Relaxed structures from a DFT study of an adlayer of MoCp on Mo(110)

They can include metastable forms and reference structures, such as a clean host or a free molecule. Learned potentials proposed many of the starting structures, and made any amorphous part.

A slab (C35H35Mo107), relaxed in rev-vdW-DF2 with the first 50 atoms held:
177
Lattice="13.6343 0 0 -4.5448 12.8545 0 0 0 25" pbc="T T F"
Mo 0 0 6
Mo 2.727 0 6
Mo 5.454 0 6
Mo 8.181 0 6
Mo 10.907 0 6
Mo -0.909 2.571 6
Mo 1.818 2.571 6
Mo 4.545 2.571 6
Mo 7.272 2.571 6
Mo 9.998 2.571 6
Mo -1.818 5.142 6
Mo 0.909 5.142 6
Mo 3.636 5.142 6
Mo 6.363 5.142 6
Mo 9.089 5.142 6
Mo -2.727 7.713 6
Mo 0 7.713 6
Mo 2.727 7.713 6
Mo 5.454 7.713 6
Mo 8.181 7.713 6
Mo -3.636 10.284 6
Mo -0.909 10.284 6
Mo 1.818 10.284 6
Mo 4.545 10.284 6
Mo 7.272 10.284 6
Mo 0.909 1.286 8.226
Mo 3.636 1.286 8.226
Mo 6.363 1.286 8.226
Mo 9.089 1.286 8.226
Mo 11.816 1.286 8.226
Mo 0 3.856 8.226
Mo 2.727 3.856 8.226
Mo 5.454 3.856 8.226
Mo 8.181 3.856 8.226
Mo 10.907 3.856 8.226
Mo -0.909 6.427 8.226
Mo 1.818 6.427 8.226
Mo 4.545 6.427 8.226
Mo 7.272 6.427 8.226
Mo 9.999 6.427 8.226
Mo -1.818 8.998 8.226
Mo 0.909 8.998 8.226
Mo 3.636 8.998 8.226
Mo 6.363 8.998 8.226
Mo 9.089 8.998 8.226
Mo -2.727 11.569 8.226
Mo 0 11.569 8.226
Mo 2.727 11.569 8.226
Mo 5.454 11.569 8.226
Mo 8.181 11.569 8.226
Mo 2.751 0.005 10.421
Mo 4.55 2.579 10.435
Mo 7.25 2.567 10.431
Mo 10.001 2.593 10.427
Mo 12.718 2.572 10.448
Mo -2.709 7.725 10.448
Mo 2.729 7.708 10.441
Mo 9.985 10.265 10.432
Mo 9.091 12.833 10.408
Mo 0.9 12.85 10.436
Mo 8.167 0.001 10.461
Mo 1.833 2.574 10.462
Mo 0.903 5.144 10.457
Mo 3.657 5.133 10.471
Mo -1.817 5.159 10.465
Mo 6.361 5.153 10.482
Mo 9.101 5.178 10.458
Mo -0.013 7.731 10.463
Mo 5.478 7.689 10.478
Mo 8.164 7.695 10.46
Mo -0.901 10.278 10.468
Mo 1.803 10.295 10.463
Mo 4.561 10.284 10.461
Mo 7.257 10.271 10.47
Mo 6.38 12.849 10.463
Mo 0.829 1.236 12.617
Mo 3.648 1.317 12.639
Mo 6.341 1.254 12.632
Mo 9.166 1.325 12.648
Mo 11.816 1.295 12.567
Mo 0.071 3.801 12.615
Mo 8.188 3.795 12.57
Mo -0.936 6.402 12.649
Mo 1.806 6.414 12.626
Mo 10.014 6.46 12.642
Mo 3.683 9.045 12.598
Mo 9.117 8.967 12.604
Mo -2.763 11.608 12.552
Mo 2.721 3.795 12.687
Mo 5.476 3.828 12.712
Mo 10.95 3.857 12.705
Mo 4.499 6.472 12.693
Mo 0.959 8.97 12.68
Mo 6.453 9.011 12.72
Mo 8.14 11.532 12.718
Mo -0.04 11.606 12.706
Mo 2.73 11.628 12.684
Mo 5.377 11.634 12.669
Mo 7.29 6.354 12.801
Mo -1.819 9.067 12.751
C 5.692 5.482 14.381
C -0.238 9.951 14.362
C 6.626 10.784 14.423
Mo 2.739 7.8 14.508
H 11.951 3.602 14.633
C 11.448 5.844 14.559
H -1.021 6.2 14.565
H 4.814 6.218 14.624
H 0.662 9.231 14.606
Mo -3.607 10.439 14.556
H 5.684 11.435 14.62
Mo 8.221 0.27 14.689
Mo 1.77 2.261 14.684
Mo 7.302 2.705 14.677
Mo 9.079 4.898 14.715
Mo -1.906 12.689 14.677
H 4.318 3.752 14.973
C 5.357 4.122 14.979
C 11.269 4.423 14.997
C 6.513 9.433 15.023
C -1.512 9.471 15.044
C 0.06 11.31 14.986
C 7.87 11.401 15.044
H 1.089 11.697 14.99
C 6.975 5.918 15.085
H 5.555 8.895 15.077
H 7.855 12.47 15.282
H 7.003 6.952 15.439
H -1.475 8.448 15.441
C 10.572 6.55 15.527
H 10.341 7.611 15.489
C 7.54 9.278 15.979
H 12.658 1.999 16.076
C 6.187 3.876 16.128
C 7.27 4.855 16.101
C 8.336 10.44 16.057
C -1.851 10.528 16.058
C -0.783 11.503 16.141
H 2.652 5.271 16.171
C 10.628 4.361 16.298
H 0.416 6.768 16.314
C 0.069 2.106 16.354
C 2.612 6.326 16.404
C 1.436 7.122 16.447
H 0.334 4.326 16.503
C 0.977 1.028 16.601
C 0.758 3.329 16.594
C 10.216 5.688 16.602
C 3.734 7.181 16.61
H 7.659 8.42 16.643
H -3.831 12.825 16.609
C 9.486 0.514 16.698
H 10.527 0.823 16.661
H 4.774 6.867 16.679
C 1.827 8.474 16.659
H 5.083 11.139 16.672
C 4.462 12.031 16.705
C 7.171 0.573 16.832
C 8.352 1.386 16.773
C 3.249 8.51 16.759
H 1.15 9.319 16.768
H 2.38 11.202 16.785
C 3.039 12.064 16.766
H 8.405 2.472 16.902
C 2.101 3.011 16.947
H 3.858 9.388 16.948
H 6.15 0.928 16.955
C 2.24 1.59 16.972
H 5.839 3.381 17.039
H 10.575 3.494 16.951
H -2.411 10.267 16.965
H 8.899 10.714 16.956
H 7.725 5.117 17.06
H -0.466 11.994 17.064
H 2.884 3.706 17.231
H 3.108 1.056 17.344
H 9.689 6.002 17.502

A slab (C35H35Mo107), relaxed in rev-vdW-DF2 with the first 50 atoms held:
177
Lattice="13.6343 0 0 -4.5448 12.8545 0 0 0 25" pbc="T T F"
Mo 0 0 6
Mo 2.727 0 6
Mo 5.454 0 6
Mo 8.181 0 6
Mo 10.907 0 6
Mo -0.909 2.571 6
Mo 1.818 2.571 6
Mo 4.545 2.571 6
Mo 7.272 2.571 6
Mo 9.998 2.571 6
Mo -1.818 5.142 6
Mo 0.909 5.142 6
Mo 3.636 5.142 6
Mo 6.363 5.142 6
Mo 9.089 5.142 6
Mo -2.727 7.713 6
Mo 0 7.713 6
Mo 2.727 7.713 6
Mo 5.454 7.713 6
Mo 8.181 7.713 6
Mo -3.636 10.284 6
Mo -0.909 10.284 6
Mo 1.818 10.284 6
Mo 4.545 10.284 6
Mo 7.272 10.284 6
Mo 0.909 1.286 8.226
Mo 3.636 1.286 8.226
Mo 6.363 1.286 8.226
Mo 9.089 1.286 8.226
Mo 11.816 1.286 8.226
Mo 0 3.856 8.226
Mo 2.727 3.856 8.226
Mo 5.454 3.856 8.226
Mo 8.181 3.856 8.226
Mo 10.907 3.856 8.226
Mo -0.909 6.427 8.226
Mo 1.818 6.427 8.226
Mo 4.545 6.427 8.226
Mo 7.272 6.427 8.226
Mo 9.999 6.427 8.226
Mo -1.818 8.998 8.226
Mo 0.909 8.998 8.226
Mo 3.636 8.998 8.226
Mo 6.363 8.998 8.226
Mo 9.089 8.998 8.226
Mo -2.727 11.569 8.226
Mo 0 11.569 8.226
Mo 2.727 11.569 8.226
Mo 5.454 11.569 8.226
Mo 8.181 11.569 8.226
Mo 10.923 0.014 10.43
Mo 9.986 2.557 10.426
Mo 6.353 5.174 10.438
Mo -2.722 7.711 10.448
Mo 4.572 10.295 10.438
Mo -1.84 12.849 10.438
Mo 9.09 12.841 10.445
Mo 5.442 0.013 10.454
Mo -0.896 2.559 10.454
Mo 1.814 2.555 10.464
Mo 4.549 2.586 10.453
Mo 7.257 2.595 10.458
Mo 0.913 5.116 10.46
Mo 3.617 5.132 10.476
Mo 9.071 5.147 10.452
Mo 11.816 5.132 10.452
Mo 0.008 7.693 10.456
Mo 2.723 7.699 10.455
Mo 5.473 7.718 10.459
Mo 8.182 7.729 10.479
Mo -0.894 10.271 10.475
Mo 1.831 10.285 10.466
Mo 7.273 10.31 10.45
Mo 10.004 10.255 10.453
Mo 3.632 12.847 10.471
Mo 9.127 1.293 12.526
Mo 8.162 3.878 12.544
Mo 8.17 11.57 12.536
Mo 3.664 1.34 12.629
Mo 11.819 1.256 12.568
Mo 10.883 3.827 12.592
Mo -0.883 6.418 12.625
Mo -1.804 9.022 12.649
Mo 3.676 8.998 12.625
Mo 9.106 9.023 12.58
Mo -2.699 11.585 12.649
Mo -0.03 11.619 12.626
Mo 2.774 11.56 12.611
Mo 0.868 1.272 12.704
Mo 6.387 1.301 12.697
Mo -0.042 3.857 12.669
Mo 2.682 3.862 12.73
Mo 5.462 3.89 12.671
Mo 1.856 6.402 12.709
Mo 4.561 6.41 12.666
Mo 10.031 6.437 12.662
Mo 7.263 6.461 12.719
Mo 0.899 8.97 12.692
Mo 6.373 9.062 12.707
Mo 5.424 11.546 12.704
H 7.208 0.616 14.368
H 8.148 5.849 14.427
C 0.691 10.347 14.444
Mo 11.674 5.141 14.516
Mo 2.514 0.306 14.631
C -0.284 9.235 14.619
H 0.157 11.372 14.586
Mo 4.713 2.47 14.728
Mo 2.838 8.052 14.732
H -1.386 9.514 14.655
Mo 5.51 7.665 14.786
Mo 3.643 5.173 14.851
Mo 4.325 10.316 14.915
C 6.538 1.288 15.059
C 7.433 6.481 15.081
H 6.296 12.721 15.075
H 7.737 3.187 15.157
H 1.128 3.512 15.283
H 8.616 8.387 15.273
H -3.469 10.488 15.28
C 1.831 10.097 15.407
H 8.616 12.709 15.394
C 6.977 2.551 15.609
C 7.821 7.745 15.652
C 0.198 8.435 15.725
C 5.732 12.058 15.73
H 0.897 6.112 15.79
C -3.2 11.431 15.753
C -4.028 12.595 15.827
H 10.506 2.567 15.86
C 1.835 4.112 15.853
H 6.049 4.899 15.852
H 2.197 10.985 15.934
C 5.65 0.705 16.041
C 6.453 5.9 15.965
H 0.662 12.572 15.995
H 8.381 0.348 16.075
H 8.918 4.744 16.066
C 1.713 5.496 16.145
H -0.382 7.617 16.147
H 7.169 10.402 16.077
C 10.82 3.563 16.163
C 1.385 8.961 16.25
C 4.43 12.313 16.248
C 9.985 4.71 16.256
C 6.197 10.834 16.284
C 3.028 3.634 16.484
C 12.134 3.948 16.549
C -2.007 11.692 16.499
C 1.196 0.71 16.611
H 3.267 2.574 16.606
H -0.639 3.292 16.624
C 10.773 5.806 16.697
H -1.194 10.989 16.669
C 7.051 7.947 16.814
H 0.83 1.703 16.858
C 6.378 2.717 16.881
C -1.533 5.334 16.89
H 10.416 6.82 16.862
C 2.43 0.15 17.038
C 2.817 5.882 16.968
C 6.2 6.833 17.01
C 5.581 1.59 17.149
C 3.627 4.734 17.179
H 1.785 8.728 17.24
C 5.19 10.347 17.178
C 4.119 11.262 17.157
H -0.7 5.904 17.288
H 2.994 6.866 17.396
H 6.53 3.564 17.546
H 7.135 8.799 17.479
H 3.155 0.632 17.683
H 3.202 11.168 17.737
H 4.53 4.681 17.779
H 5.509 6.708 17.84
H 5.22 9.45 17.786
H 5.007 1.435 18.061

A slab (C40H40Mo108), relaxed in rev-vdW-DF2 with the first 50 atoms held:
188
Lattice="13.6343 0 0 -4.5448 12.8545 0 0 0 25" pbc="T T F"
Mo 0 0 6
Mo 2.727 0 6
Mo 5.454 0 6
Mo 8.181 0 6
Mo 10.907 0 6
Mo -0.909 2.571 6
Mo 1.818 2.571 6
Mo 4.545 2.571 6
Mo 7.272 2.571 6
Mo 9.998 2.571 6
Mo -1.818 5.142 6
Mo 0.909 5.142 6
Mo 3.636 5.142 6
Mo 6.363 5.142 6
Mo 9.089 5.142 6
Mo -2.727 7.713 6
Mo 0 7.713 6
Mo 2.727 7.713 6
Mo 5.454 7.713 6
Mo 8.181 7.713 6
Mo -3.636 10.284 6
Mo -0.909 10.284 6
Mo 1.818 10.284 6
Mo 4.545 10.284 6
Mo 7.272 10.284 6
Mo 0.909 1.286 8.226
Mo 3.636 1.286 8.226
Mo 6.363 1.286 8.226
Mo 9.089 1.286 8.226
Mo 11.816 1.286 8.226
Mo 0 3.856 8.226
Mo 2.727 3.856 8.226
Mo 5.454 3.856 8.226
Mo 8.181 3.856 8.226
Mo 10.907 3.856 8.226
Mo -0.909 6.427 8.226
Mo 1.818 6.427 8.226
Mo 4.545 6.427 8.226
Mo 7.272 6.427 8.226
Mo 9.999 6.427 8.226
Mo -1.818 8.998 8.226
Mo 0.909 8.998 8.226
Mo 3.636 8.998 8.226
Mo 6.363 8.998 8.226
Mo 9.089 8.998 8.226
Mo -2.727 11.569 8.226
Mo 0 11.569 8.226
Mo 2.727 11.569 8.226
Mo 5.454 11.569 8.226
Mo 8.181 11.569 8.226
Mo 4.531 2.546 10.429
Mo 3.636 5.133 10.381
Mo 6.375 5.144 10.41
Mo 9.107 5.139 10.442
Mo -2.726 7.716 10.44
Mo -0.004 7.726 10.431
Mo 5.46 7.715 10.429
Mo 4.567 10.3 10.442
Mo 7.307 10.285 10.415
Mo 10.003 10.263 10.44
Mo 0.894 12.849 10.445
Mo 0.002 0.003 10.498
Mo 8.166 0.021 10.475
Mo -0.899 2.592 10.467
Mo 1.796 2.558 10.478
Mo 7.28 2.561 10.476
Mo 9.995 2.576 10.488
Mo -1.81 5.135 10.456
Mo 0.926 5.17 10.453
Mo 2.721 7.731 10.451
Mo 8.181 7.724 10.451
Mo -0.908 10.274 10.476
Mo 1.837 10.294 10.459
Mo -1.833 12.847 10.457
Mo 6.352 12.84 10.474
Mo 11.768 1.382 12.647
Mo 5.43 3.848 12.577
Mo 2.719 3.908 12.629
Mo 7.216 6.327 12.615
Mo -0.913 6.421 12.591
Mo 1.898 6.42 12.595
Mo 4.571 6.422 12.586
Mo 9.94 6.419 12.585
Mo 3.736 9.055 12.621
Mo 2.754 11.566 12.631
Mo 5.501 11.627 12.59
Mo 0.858 1.234 12.716
Mo 3.591 1.234 12.675
Mo 6.302 1.27 12.686
Mo 9.02 1.356 12.725
Mo 0.031 3.944 12.745
Mo 8.181 3.886 12.67
Mo 10.941 3.903 12.715
Mo -1.853 8.954 12.655
Mo 0.946 8.969 12.71
Mo 6.404 9.047 12.658
Mo 9.056 8.953 12.692
Mo -2.659 11.502 12.708
Mo 0.068 11.502 12.663
Mo 8.188 11.513 12.66
H -0.531 8.428 14.018
C 2.154 0.291 14.292
C 2.321 8.765 14.339
H -2.26 11.951 14.518
H 9.68 0.959 14.607
C -0.718 5.468 14.629
H -1.16 6.543 14.551
Mo 8.015 7.46 14.634
Mo 5.449 7.855 14.568
Mo 4.418 2.791 14.655
C 3.124 9.924 14.714
Mo -0.834 10.131 14.659
H 2.634 10.929 14.735
Mo 12.39 0.09 14.788
Mo 7.025 2.814 14.795
H 10.791 4.751 14.819
Mo -0.535 2.634 14.85
C 0.906 0.746 15.036
C 3.346 0.927 14.995
H 4.261 5.632 15.013
C 8.808 1.458 15.141
Mo 1.875 3.776 15.088
C 11.85 4.519 15.095
H 2.444 6.662 15.106
C 2.836 7.678 15.132
H 4.078 0.213 15.376
H 2.729 12.683 15.423
H -3.97 12.639 15.542
H 7.135 10.149 15.591
H 5.14 11.922 15.56
C 7.682 0.78 15.743
C 0.386 5.417 15.651
H 9.871 3.319 15.765
C 4.157 4.854 15.776
C 4.03 9.528 15.795
C 9.046 2.642 15.927
H 10.767 7.3 15.942
C 1.31 1.798 16.017
C 2.787 1.912 15.996
H 6.337 4.597 15.961
H 0.838 6.364 15.963
C 3.772 8.164 16.102
C 7.141 11.1 16.115
C 6.093 12.062 16.059
C 5.352 4.146 16.247
C 9.733 7.325 16.279
H 9.286 9.509 16.282
C -1.395 4.016 16.397
H 9.182 5.165 16.434
H 4.573 10.205 16.449
C 8.897 6.206 16.533
C 8.955 8.501 16.485
H 0.855 12.028 16.516
H 1.603 9.442 16.555
C 0.587 9.811 16.624
C 0.187 11.174 16.6
C -0.071 4.473 16.662
C 11.029 0.345 16.831
C 7.224 1.552 16.834
C 3.156 4.865 16.835
C -0.571 9.015 16.823
C -1.229 11.218 16.794
C 8.062 2.707 16.941
C 7.616 6.682 16.93
H -0.597 7.928 16.884
C 7.644 8.102 16.909
C -1.686 9.88 16.94
C 8.171 11.648 16.925
H -1.84 12.112 16.898
H 10.43 1.224 17.034
H 0.868 1.767 17.02
H 3.273 1.986 16.977
H 2.495 5.714 17.021
H 4.124 7.621 16.982
H 11.619 3.464 17.106
H -2.699 9.568 17.15
H 6.769 6.077 17.247
H 9.12 11.185 17.181
H 6.851 8.76 17.254
C 12.309 0.082 17.36
H 6.371 1.315 17.465
C 5.043 3.774 17.633
H 0.435 4.292 17.611
H 7.951 3.508 17.669
H 12.879 0.749 18.002
C 3.774 4.189 17.958
H 5.706 3.236 18.308
H 3.299 4.038 18.93

A slab (C40H40Mo108), relaxed in rev-vdW-DF2 with the first 50 atoms held:
188
Lattice="13.6343 0 0 -4.5448 12.8545 0 0 0 25" pbc="T T F"
Mo 0 0 6
Mo 2.727 0 6
Mo 5.454 0 6
Mo 8.181 0 6
Mo 10.907 0 6
Mo -0.909 2.571 6
Mo 1.818 2.571 6
Mo 4.545 2.571 6
Mo 7.272 2.571 6
Mo 9.998 2.571 6
Mo -1.818 5.142 6
Mo 0.909 5.142 6
Mo 3.636 5.142 6
Mo 6.363 5.142 6
Mo 9.089 5.142 6
Mo -2.727 7.713 6
Mo 0 7.713 6
Mo 2.727 7.713 6
Mo 5.454 7.713 6
Mo 8.181 7.713 6
Mo -3.636 10.284 6
Mo -0.909 10.284 6
Mo 1.818 10.284 6
Mo 4.545 10.284 6
Mo 7.272 10.284 6
Mo 0.909 1.286 8.226
Mo 3.636 1.286 8.226
Mo 6.363 1.286 8.226
Mo 9.089 1.286 8.226
Mo 11.816 1.286 8.226
Mo 0 3.856 8.226
Mo 2.727 3.856 8.226
Mo 5.454 3.856 8.226
Mo 8.181 3.856 8.226
Mo 10.907 3.856 8.226
Mo -0.909 6.427 8.226
Mo 1.818 6.427 8.226
Mo 4.545 6.427 8.226
Mo 7.272 6.427 8.226
Mo 9.999 6.427 8.226
Mo -1.818 8.998 8.226
Mo 0.909 8.998 8.226
Mo 3.636 8.998 8.226
Mo 6.363 8.998 8.226
Mo 9.089 8.998 8.226
Mo -2.727 11.569 8.226
Mo 0 11.569 8.226
Mo 2.727 11.569 8.226
Mo 5.454 11.569 8.226
Mo 8.181 11.569 8.226
Mo 5.442 0.001 10.437
Mo 4.533 2.551 10.433
Mo 3.65 5.132 10.385
Mo 6.376 5.146 10.425
Mo -2.726 7.708 10.444
Mo 0.004 7.715 10.419
Mo 2.73 7.723 10.447
Mo 5.459 7.713 10.442
Mo -0.901 10.271 10.447
Mo 4.565 10.298 10.445
Mo 7.301 10.287 10.413
Mo 9.997 10.261 10.432
Mo -1.838 12.849 10.45
Mo 8.165 0.019 10.476
Mo 13.629 0.007 10.496
Mo -0.9 2.594 10.468
Mo 1.798 2.559 10.475
Mo 7.279 2.569 10.482
Mo 9.992 2.58 10.492
Mo -1.81 5.136 10.46
Mo 9.104 5.142 10.455
Mo 0.932 5.166 10.454
Mo 8.175 7.718 10.461
Mo 1.841 10.289 10.452
Mo 6.347 12.844 10.473
Mo 11.763 1.386 12.646
Mo 2.726 3.897 12.634
Mo 5.441 3.856 12.6
Mo -0.903 6.412 12.611
Mo 1.909 6.399 12.577
Mo 4.594 6.432 12.612
Mo 9.94 6.441 12.603
Mo -1.816 8.943 12.614
Mo 6.393 9.074 12.649
Mo 0.071 11.523 12.601
Mo 2.76 11.556 12.633
Mo 5.494 11.631 12.591
Mo 0.847 1.233 12.715
Mo 3.58 1.226 12.671
Mo 6.298 1.264 12.678
Mo 9.012 1.358 12.741
Mo 0.032 3.941 12.74
Mo 8.173 3.893 12.679
Mo 10.93 3.909 12.725
Mo 7.27 6.379 12.673
Mo 0.946 8.946 12.662
Mo 3.708 9.049 12.652
Mo 9.073 8.996 12.683
Mo -2.656 11.499 12.671
Mo 8.185 11.518 12.666
C 2.138 0.263 14.278
C 2.348 8.749 14.406
H 1.115 9.023 14.536
Mo -0.822 10.078 14.528
H -2.292 11.935 14.485
H 9.683 0.919 14.614
C -0.734 5.472 14.635
H -1.148 6.574 14.553
Mo 5.489 7.901 14.612
Mo 4.407 2.728 14.655
Mo 8.03 7.717 14.7
Mo 12.356 0.112 14.791
Mo -0.563 2.651 14.848
Mo 7.022 2.748 14.807
C 3.152 9.918 14.767
H 2.617 10.893 14.826
H 10.764 4.763 14.855
C 0.885 0.733 15.011
C 3.333 0.867 15.004
Mo 1.88 3.745 15.088
C 11.827 4.538 15.12
H 4.304 5.552 15.082
C 8.805 1.404 15.156
H 2.474 6.635 15.163
C 2.878 7.644 15.188
H 4.046 0.131 15.392
H 2.717 12.622 15.377
H -3.994 12.628 15.511
C 0.387 5.398 15.642
H 7.135 10.134 15.568
H 5.139 11.924 15.648
C 7.671 0.709 15.725
H 9.847 3.264 15.849
C 4.153 4.762 15.825
C 4.086 9.502 15.818
C 1.296 1.777 15.996
C 2.776 1.86 15.995
C 9.029 2.569 15.977
H 8.436 5.032 16.003
H 0.846 6.341 15.957
H 6.324 4.362 16.073
C 3.81 8.14 16.144
C 7.158 11.079 16.102
C 6.112 12.047 16.11
C 5.297 3.983 16.314
H -3.085 9.436 16.328
C -1.407 4.026 16.414
C 8.273 6.042 16.362
H -1.059 7.665 16.474
C -0.977 8.747 16.549
C -2.05 9.675 16.528
H 4.631 10.179 16.469
H 6.032 6.15 16.602
C 6.997 6.649 16.606
H 10.351 6.851 16.561
C 9.277 7.008 16.638
C -0.072 4.458 16.659
C 0.235 9.482 16.678
C -0.09 10.865 16.748
C -1.506 10.985 16.665
H -2.074 11.91 16.737
C 7.194 1.451 16.827
H 1.234 9.059 16.759
C 11.084 0.31 16.891
C 3.134 4.801 16.868
C 8.222 11.602 16.877
H 0.622 11.678 16.878
H 0.845 1.752 16.994
H 3.247 1.927 16.983
C 8.029 2.601 16.978
H 2.496 5.668 17.046
H 4.157 7.603 17.029
C 7.22 7.991 17.014
C 8.626 8.213 17.021
H 9.186 11.129 17.047
H 10.495 1.188 17.132
H 11.61 3.482 17.131
C 12.384 0.028 17.362
H 6.332 1.195 17.437
H 6.471 8.697 17.367
H 9.094 9.12 17.378
H 0.444 4.268 17.601
H 7.902 3.387 17.721
C 4.952 3.614 17.688
H 12.982 0.677 17.997
C 3.7 4.089 17.997
H 5.582 3.041 18.366
H 3.202 3.955 18.959

A slab (C40H40Mo108), relaxed in rev-vdW-DF2 with the first 50 atoms held:
188
Lattice="13.6343 0 0 -4.5448 12.8545 0 0 0 25" pbc="T T F"
Mo 0 0 6
Mo 2.727 0 6
Mo 5.454 0 6
Mo 8.181 0 6
Mo 10.907 0 6
Mo -0.909 2.571 6
Mo 1.818 2.571 6
Mo 4.545 2.571 6
Mo 7.272 2.571 6
Mo 9.998 2.571 6
Mo -1.818 5.142 6
Mo 0.909 5.142 6
Mo 3.636 5.142 6
Mo 6.363 5.142 6
Mo 9.089 5.142 6
Mo -2.727 7.713 6
Mo 0 7.713 6
Mo 2.727 7.713 6
Mo 5.454 7.713 6
Mo 8.181 7.713 6
Mo -3.636 10.284 6
Mo -0.909 10.284 6
Mo 1.818 10.284 6
Mo 4.545 10.284 6
Mo 7.272 10.284 6
Mo 0.909 1.286 8.226
Mo 3.636 1.286 8.226
Mo 6.363 1.286 8.226
Mo 9.089 1.286 8.226
Mo 11.816 1.286 8.226
Mo 0 3.856 8.226
Mo 2.727 3.856 8.226
Mo 5.454 3.856 8.226
Mo 8.181 3.856 8.226
Mo 10.907 3.856 8.226
Mo -0.909 6.427 8.226
Mo 1.818 6.427 8.226
Mo 4.545 6.427 8.226
Mo 7.272 6.427 8.226
Mo 9.999 6.427 8.226
Mo -1.818 8.998 8.226
Mo 0.909 8.998 8.226
Mo 3.636 8.998 8.226
Mo 6.363 8.998 8.226
Mo 9.089 8.998 8.226
Mo -2.727 11.569 8.226
Mo 0 11.569 8.226
Mo 2.727 11.569 8.226
Mo 5.454 11.569 8.226
Mo 8.181 11.569 8.226
Mo 5.417 0.011 10.432
Mo 3.648 5.109 10.396
Mo 6.377 5.133 10.43
Mo 2.716 7.712 10.447
Mo 5.468 7.721 10.421
Mo 10.901 7.711 10.443
Mo -3.633 10.276 10.435
Mo 1.816 10.277 10.438
Mo 4.567 10.283 10.414
Mo 7.318 10.307 10.439
Mo 6.344 12.85 10.443
Mo 0.015 0 10.464
Mo -0.893 2.596 10.451
Mo 1.811 2.558 10.503
Mo 4.549 2.561 10.454
Mo 7.281 2.562 10.499
Mo 9.988 2.581 10.475
Mo -1.818 5.148 10.467
Mo 9.098 5.139 10.455
Mo 0.931 5.159 10.481
Mo -0.006 7.723 10.461
Mo 8.179 7.727 10.458
Mo -0.904 10.271 10.467
Mo -1.832 12.852 10.467
Mo 3.611 12.85 10.452
Mo 4.589 6.397 12.549
Mo 2.704 11.577 12.534
Mo 11.819 1.313 12.562
Mo 7.224 6.341 12.643
Mo -0.943 6.427 12.636
Mo 1.914 6.378 12.59
Mo 9.912 6.441 12.6
Mo -1.861 8.941 12.632
Mo 3.721 9.026 12.602
Mo 6.401 9.063 12.624
Mo 0.035 11.501 12.613
Mo 5.506 11.593 12.578
Mo 8.155 11.618 12.644
Mo 6.287 1.231 12.682
Mo 0.92 1.361 12.7
Mo 5.47 3.794 12.658
Mo 8.176 3.833 12.692
Mo 10.89 3.849 12.692
Mo 2.79 3.872 12.668
Mo -0.028 3.964 12.705
Mo 9.027 9.016 12.695
Mo -2.683 11.53 12.684
Mo 3.595 1.297 12.778
Mo 9.073 1.29 12.82
Mo 1.001 8.972 12.767
H 4.122 12.334 13.602
C 2.109 0.252 14.322
C 2.516 8.636 14.483
C -0.831 5.241 14.584
H -1.18 6.343 14.646
Mo 5.378 7.85 14.579
H 1.361 9.045 14.625
Mo -0.779 9.95 14.57
H -2.617 11.964 14.579
Mo 7.923 7.595 14.667
Mo 12.671 2.189 14.814
Mo 7.097 2.463 14.765
H 10.647 4.631 14.788
Mo 11.03 0.293 14.89
C 3.485 0.54 14.922
Mo 1.572 3.327 14.898
H 4.684 5.614 14.851
H 3.529 10.626 14.925
H -0.339 12.567 14.876
C 11.698 4.318 15.013
H 2.273 6.439 14.983
C 9.034 1.264 15.087
Mo 4.432 2.731 15.107
C 3.517 9.547 15.068
C 1.158 1.115 15.151
C 2.798 7.378 15.18
H 2.999 12.408 15.338
H 0.192 0.592 15.371
C 0.297 4.982 15.543
H 6.522 10.172 15.504
C 4.653 4.857 15.635
C 7.903 0.523 15.67
H 8.856 11.431 15.716
H 9.815 3.263 15.769
C 9.111 2.464 15.918
H 6.828 4.492 15.891
H 0.831 5.862 15.923
H 10.628 7.12 15.944
C 6.676 11.093 16.063
C 7.918 11.785 16.145
C 3.311 1.181 16.206
C 5.806 4.196 16.17
C 4.154 8.929 16.199
C 1.928 1.629 16.298
C 12.055 3.711 16.276
H 2.494 4.851 16.319
H 8.841 5.151 16.342
C 9.61 7.25 16.302
C 3.687 7.586 16.261
C 3.497 4.404 16.361
C -0.185 3.982 16.505
C 8.66 6.21 16.502
H 9.395 9.483 16.525
C 8.966 8.491 16.595
H 1.769 9.653 16.637
H -0.095 7.695 16.72
C -0.284 8.767 16.715
C 0.694 9.791 16.651
C 0.033 11.041 16.682
H 0.535 12.004 16.66
C 7.435 1.187 16.83
C -1.553 9.387 16.81
C -1.369 10.798 16.778
C 5.711 11.833 16.786
C 12.249 0.13 16.908
C 7.44 6.803 16.942
H -2.152 11.547 16.88
H 4.658 11.594 16.888
C 8.198 2.376 16.988
H 11.382 3.303 17.03
H 3.946 6.864 17.032
C 7.631 8.207 17.005
H -2.484 8.87 16.963
H 4.723 9.444 16.968
H 3.863 0.846 17.088
H 6.534 6.278 17.23
C 10.875 0.159 17.281
H 13.012 0.812 17.285
H 1.448 1.791 17.268
C 5.356 3.415 17.297
C 3.965 3.552 17.402
H 6.913 8.934 17.369
H 6.639 0.833 17.48
H 0.274 3.797 17.479
H 8.066 3.132 17.762
H 10.386 0.942 17.856
H 5.96 2.823 17.97
H 3.338 3.042 18.13
